Relaxed surfaces of NaCu4As2 (R-3m)

Miller indices refer to the conventional cell with roughly a = 4.0 Å, c = 23.4 Å. A slab's termination, or an adsorbate's site, needn't be the most stable one. Unless it was free, the lattice is the bulk crystal's, which may come from another functional.

A (0001) slab (8 As, 16 Cu and 4 Na atoms), relaxed in r2SCAN+rVV10:
28
Lattice="4.0493 0 0 0 7.0136 0 0 0 30.4844" pbc="T T F"
Na 0 7.008 7.767
As 0 2.363 9.377
As 2.025 5.794 9.38
Cu 2.025 1.139 9.951
Cu 0 4.684 9.995
Cu 2.025 3.467 10.753
Cu 0 0.027 10.857
Cu 0 2.363 11.864
Cu 2.025 5.816 11.858
Cu 2.025 1.154 12.675
Cu 0 4.69 12.746
As 2.025 3.503 13.241
As 0 0.005 13.294
Na 0 2.356 15.237
Na 2.025 5.826 15.247
As 2.025 1.164 17.19
As 0 4.68 17.243
Cu 2.025 3.493 17.738
Cu 0 0.015 17.81
Cu 0 2.367 18.627
Cu 2.025 5.82 18.62
Cu 2.025 1.141 19.628
Cu 0 4.715 19.731
Cu 0 0.03 20.533
Cu 2.025 3.499 20.489
As 0 2.389 21.104
As 2.025 5.819 21.108
Na 2.025 1.174 22.717

A (0001) slab (4 As, 8 Cu and 2 Na atoms), relaxed in r2SCAN+rVV10 with the first 5 atoms held:
14
Lattice="4.0493 0 0 -2.0247 3.5068 0 0 0 28.5073" pbc="T T F"
As 2.025 1.169 11.288
Na 0 0 13.265
As 0 2.338 15.242
Cu 2.025 1.169 15.808
Cu 0 0 16.652
As 0 0 7.356
Cu 0 2.338 7.987
Cu 2.025 1.169 8.791
Cu 0 0 9.816
Cu 0 2.338 10.656
Cu 0 2.338 17.695
Cu 2.025 1.169 18.566
As 0 0 19.138
Na 0 2.338 20.831
